Relaxed surfaces of TcN (Pm-3m)

Miller indices refer to the conventional cell with roughly a = 4.0 Å. A slab's termination, or an adsorbate's site, needn't be the most stable one. Unless it was free, the lattice is the bulk crystal's, which may come from another functional.

A (110) slab (15 N and 15 Tc atoms), relaxed in r2SCAN:
30
Lattice="4.0184 0 0 0 5.6829 0 0 0 28.6471" pbc="T T F"
N 0 4.672 7.078
Tc 2.009 4.318 7.422
N 2.009 2.86 8.392
Tc 0 5.507 8.777
Tc 2.009 1.586 9.741
N 0 1.498 9.846
N 0 4.221 10.105
Tc 2.009 4.421 10.179
Tc 0 2.699 11.468
N 2.009 5.668 11.489
N 0 1.324 12.873
Tc 2.009 1.309 12.88
Tc 2.009 4.144 12.935
N 0 4.15 12.904
N 2.009 2.778 14.324
Tc 0 5.566 14.324
Tc 2.009 4.144 15.712
N 0 4.15 15.743
N 0 1.324 15.774
Tc 2.009 1.309 15.767
Tc 0 2.699 17.179
N 2.009 5.668 17.158
N 0 4.221 18.542
Tc 2.009 4.421 18.468
N 0 1.498 18.802
Tc 2.009 1.586 18.906
Tc 0 5.507 19.87
N 2.009 2.86 20.255
Tc 2.009 4.318 21.225
N 0 4.672 21.569

A (110) slab (15 N and 15 Tc atoms), relaxed in r2SCAN with the first 12 atoms held:
30
Lattice="4.0184 0 0 0 5.6829 0 0 0 27.2264" pbc="T T F"
N 0 1.421 11.482
Tc 2.009 1.421 11.482
N 0 4.262 11.482
Tc 2.009 4.262 11.482
N 2.009 0 12.903
Tc 0 2.841 12.903
N 0 1.421 14.324
Tc 2.009 1.421 14.324
N 0 4.262 14.324
Tc 2.009 4.262 14.324
Tc 0 0 15.744
N 2.009 2.841 15.744
N 2.009 0 7.397
Tc 0 2.841 7.501
N 0 1.413 8.623
Tc 2.009 1.377 8.604
N 0 4.27 8.623
Tc 2.009 4.306 8.604
Tc 0 0 10.145
N 2.009 2.841 10.111
N 0 1.42 17.165
Tc 2.009 1.461 17.151
Tc 2.009 4.221 17.151
N 0 4.263 17.165
N 2.009 0 18.628
Tc 0 2.841 18.727
Tc 2.009 1.398 19.854
Tc 2.009 4.285 19.854
N 0 1.427 20.064
N 0 4.256 20.064

A (100) slab (12 N and 12 Tc atoms), relaxed in r2SCAN with the first 12 atoms held:
24
Lattice="4.0184 0 0 0 4.0184 0 0 0 28.5043" pbc="T T F"
N 0 0 11.238
Tc 2.009 0 11.238
Tc 0 2.009 11.238
N 2.009 0 13.248
N 0 2.009 13.248
Tc 2.009 2.009 13.248
N 0 0 15.257
Tc 2.009 0 15.257
Tc 0 2.009 15.257
N 2.009 0 17.266
N 0 2.009 17.266
Tc 2.009 2.009 17.266
N 0 0 6.909
Tc 2.009 0 7.298
Tc 0 2.009 7.298
N 2.009 0 9.147
N 0 2.009 9.147
Tc 2.009 2.009 9.195
N 0 0 19.297
Tc 2.009 0 19.386
Tc 0 2.009 19.386
N 2.009 0 21.292
N 0 2.009 21.292
Tc 2.009 2.009 21.254

A (310) slab (48 N and 48 Tc atoms), relaxed in r2SCAN:
96
Lattice="8.0368 0 0 0 12.7072 0 0 0 24.6058" pbc="T T F"
N 1.99 12.561 7.091
N 0.121 4.169 7.467
Tc 7.939 6.006 7.477
N 4.04 4.192 7.601
N 4.064 10.683 7.722
N 7.971 10.741 7.744
Tc 1.88 10.565 7.866
Tc 5.898 4.442 8.005
Tc 6.09 10.437 7.955
Tc 2.124 4.377 8.05
N 6.03 8.735 8.346
N 1.991 8.816 8.32
Tc 2.003 0.513 8.633
Tc 0.084 2.568 8.619
Tc 4.008 2.506 8.701
N 4.079 0.599 8.821
N 7.975 0.645 8.886
N 0.017 6.868 9.061
Tc 5.851 7.04 9.083
Tc 2.191 7.14 9.09
N 4.02 7.072 9.061
Tc 6.032 0.713 9.252
Tc 4.04 11.29 9.441
N 5.9 5.045 9.724
N 2.109 5.11 9.685
Tc 8.014 11.423 9.672
Tc 2.024 2.967 10.425
N 4.027 3.108 10.446
N 0.012 3.177 10.361
Tc 6.078 3.164 10.396
N 0.001 9.526 10.383
Tc 1.973 9.588 10.426
N 4.022 9.579 10.402
Tc 6.069 9.582 10.554
Tc 0.003 7.53 10.936
N 2.021 1.265 11.045
N 6.052 1.275 11.022
Tc 3.999 7.758 11.155
Tc 2.093 5.683 11.54
N 0 5.699 11.579
N 4.018 5.722 11.643
Tc 5.927 5.737 11.598
N 0.003 12.069 11.591
Tc 2.099 12.184 11.62
N 4.026 12.137 11.658
Tc 5.896 12.113 11.657
Tc 4.037 3.704 12.338
Tc 0.019 3.92 12.268
N 2.007 10.163 12.267
N 6.025 10.168 12.338
N 0.007 8.195 12.948
Tc 1.878 8.218 12.949
N 0 1.903 12.963
Tc 1.908 1.887 13.008
N 4.019 1.926 13.027
Tc 6.117 8.147 12.986
N 4.021 8.262 13.015
Tc 6.111 1.942 13.066
Tc 8.017 12.573 13.451
N 2.034 6.349 13.583
N 6.04 6.36 13.561
Tc 4.021 0.094 13.67
Tc 2.051 10.749 14.052
N 4.031 4.448 14.245
N 0.008 4.516 14.16
Tc 2.06 4.46 14.21
Tc 6.042 4.657 14.181
Tc 5.991 10.743 14.18
N 0.004 10.753 14.203
N 4.019 10.806 14.223
N 6.127 2.514 14.921
N 1.881 2.579 14.882
Tc 3.995 8.909 14.934
Tc 0.022 9.042 15.165
Tc 2.013 6.912 15.354
Tc 6.21 0.484 15.516
N 0.002 0.552 15.544
Tc 1.833 0.584 15.523
N 4.036 0.757 15.545
N 3.957 6.979 15.719
N 0.06 7.026 15.785
Tc 8.026 5.118 15.904
Tc 4.103 5.057 15.987
Tc 6.021 7.112 15.973
N 6.009 11.516 16.286
N 2.011 11.597 16.26
Tc 1.88 3.183 16.601
Tc 6.143 3.247 16.555
Tc 5.898 9.767 16.74
Tc 2.072 9.894 16.65
N 0.045 9.649 16.883
N 3.953 9.591 16.862
N 0.021 3.432 17.005
Tc 3.921 1.619 17.128
N 4.139 3.455 17.139
N 6.009 7.771 17.515

A (221) slab (48 N and 48 Tc atoms), relaxed in r2SCAN:
96
Lattice="5.6829 0 0 0 17.0486 0 0 0 25.1557" pbc="T T F"
N 0.055 0.332 7.157
N 2.865 8.958 7.318
Tc 2.929 3.797 7.436
N 5.681 5.753 7.726
N 2.867 14.142 7.849
Tc 1.443 1.362 8.01
Tc 4.354 1.4 7.952
Tc 1.406 10.117 8.048
Tc 4.302 10.005 8.091
N 4.413 3.298 8.333
N 1.427 3.309 8.354
N 4.24 11.796 8.474
N 1.376 11.854 8.46
Tc 2.919 7.572 8.72
Tc 0.164 16.061 8.704
Tc 1.201 5.383 8.82
Tc 4.092 13.734 8.923
N 2.931 0.783 9.034
N 0.064 9.412 9.147
Tc 4.165 5.197 9.287
Tc 1.346 13.557 9.274
N 1.47 7.078 9.795
N 4.408 15.549 9.777
Tc 0.211 2.81 9.915
N 4.322 7.05 9.869
N 1.553 15.566 9.88
Tc 3.053 11.383 10.002
Tc 4.277 0.581 10.485
N 2.901 4.734 10.545
Tc 1.436 9.139 10.544
Tc 1.383 0.36 10.633
N 0.061 13.231 10.574
Tc 4.211 8.939 10.697
Tc 3.066 15.148 11.118
N 1.525 2.368 11.188
N 4.36 2.364 11.157
Tc 0.181 6.643 11.227
N 1.493 10.893 11.259
N 4.349 10.872 11.269
Tc 1.598 4.349 11.81
Tc 4.421 4.255 11.908
N 2.906 8.531 11.928
Tc 4.429 12.902 11.893
N 0.075 17.037 11.874
Tc 1.543 12.792 11.955
Tc 2.894 1.883 12.525
N 1.531 6.182 12.547
N 4.373 6.131 12.609
Tc 0.052 10.43 12.63
N 1.56 14.668 12.583
N 4.402 14.693 12.573
N 0.065 3.782 13.228
Tc 1.579 8.058 13.248
Tc 4.384 16.569 13.201
Tc 4.44 7.964 13.346
N 2.917 12.325 13.281
Tc 1.588 16.459 13.263
N 1.508 1.441 13.886
N 4.335 1.42 13.897
Tc 3.023 5.67 13.928
N 1.519 9.949 13.999
N 4.366 9.945 13.967
Tc 0.225 14.214 14.037
Tc 1.37 3.374 14.459
Tc 4.224 11.953 14.523
Tc 4.277 3.173 14.612
N 0.06 7.579 14.611
N 2.903 16.131 14.582
Tc 1.435 11.732 14.671
Tc 0.212 0.93 15.154
Tc 3.053 9.503 15.24
N 1.481 5.262 15.286
N 4.395 13.795 15.276
N 4.312 5.235 15.36
N 1.566 13.813 15.378
Tc 1.324 7.116 15.869
Tc 4.187 15.805 15.881
N 2.906 2.901 16.009
N 0.09 11.53 16.121
Tc 1.251 15.628 16.233
Tc 4.043 6.929 16.336
Tc 0.078 4.74 16.436
Tc 3.006 13.3 16.452
N 1.399 0.517 16.682
N 4.218 0.459 16.696
N 1.571 9.015 16.823
N 4.268 9.004 16.801
Tc 4.247 2.196 17.108
Tc 1.46 2.308 17.065
Tc 4.284 10.95 17.146
Tc 1.513 10.913 17.203
N 0.025 15.219 17.307
N 2.839 6.56 17.429
Tc 0.088 8.516 17.719
N 0.023 3.354 17.838
N 2.897 11.981 17.999

A (100) slab (48 N and 48 Tc atoms), relaxed in r2SCAN:
96
Lattice="4.0184 0 0 0 16.0735 0 0 0 30.5135" pbc="T T F"
N 2.009 16.057 6.859
N 2.009 3.98 7.016
N 0 14.014 7.017
Tc 2.009 1.803 7.132
N 0 1.946 7.092
Tc 2.009 14.324 7.121
Tc 2.009 4.113 8.674
Tc 0 14.134 8.906
Tc 0 2.065 8.981
N 0 4.172 9.009
N 0 8.031 8.958
N 0 11.934 8.967
N 0 16.072 9.126
Tc 2.009 12.007 9.199
Tc 2.009 16.072 9.298
Tc 0 6.035 9.439
Tc 2.009 8.017 9.416
Tc 0 10.006 9.39
N 2.009 0.014 11.129
N 0 2.089 11.132
N 2.009 12.052 11.088
N 0 14.009 11.113
Tc 2.009 2.158 11.198
N 2.009 4.015 11.247
Tc 2.009 5.81 11.247
N 2.009 8.028 11.23
N 0 10.049 11.238
Tc 2.009 10.125 11.218
Tc 2.009 13.976 11.179
N 0 6.016 11.278
N 0 0.013 13.12
Tc 2.009 0.016 13.075
Tc 0 2.05 13.139
Tc 2.009 7.997 13.146
Tc 0 14.071 13.093
N 0 8.05 13.237
N 0 12.065 13.236
N 0 4.029 13.299
Tc 2.009 4.021 13.408
Tc 0 6.061 13.382
Tc 0 10.068 13.368
Tc 2.009 12.016 13.354
N 0 1.974 15.197
N 2.009 12.048 15.217
N 0 14.1 15.174
Tc 2.009 14.174 15.227
N 2.009 16.06 15.195
Tc 2.009 1.85 15.263
N 2.009 4.011 15.296
N 0 6.063 15.34
Tc 2.009 6.137 15.287
N 2.009 8.024 15.318
Tc 2.009 9.886 15.251
N 0 10.01 15.316
Tc 0 2.032 17.146
Tc 2.009 12.058 17.105
Tc 0 14.098 17.132
Tc 2.009 3.979 17.16
N 0 12.066 17.215
N 0 0.013 17.277
N 0 4.028 17.277
Tc 0 6.034 17.421
N 0 8.05 17.393
Tc 2.009 8.052 17.438
Tc 0 10.087 17.374
Tc 2.009 16.034 17.368
N 0 14.052 19.236
N 0 2.012 19.276
Tc 2.009 2.089 19.296
Tc 2.009 5.939 19.334
Tc 2.009 10.195 19.315
N 2.009 12.051 19.267
Tc 2.009 13.847 19.267
N 2.009 16.065 19.283
N 2.009 4.016 19.426
N 0 5.972 19.401
N 2.009 8.051 19.384
N 0 10.125 19.381
Tc 0 1.969 21.124
Tc 0 14.071 21.074
Tc 2.009 16.053 21.097
Tc 2.009 8.035 21.215
Tc 2.009 3.97 21.315
N 0 8.035 21.388
N 0 3.898 21.546
Tc 0 10.102 21.532
N 0 12.209 21.504
Tc 0 6.097 21.607
N 0 16.068 21.556
Tc 2.009 12.15 21.84
Tc 2.009 6.287 23.392
Tc 2.009 9.84 23.381
N 0 9.983 23.421
N 0 5.977 23.496
N 2.009 12.017 23.498
N 2.009 8.02 23.655
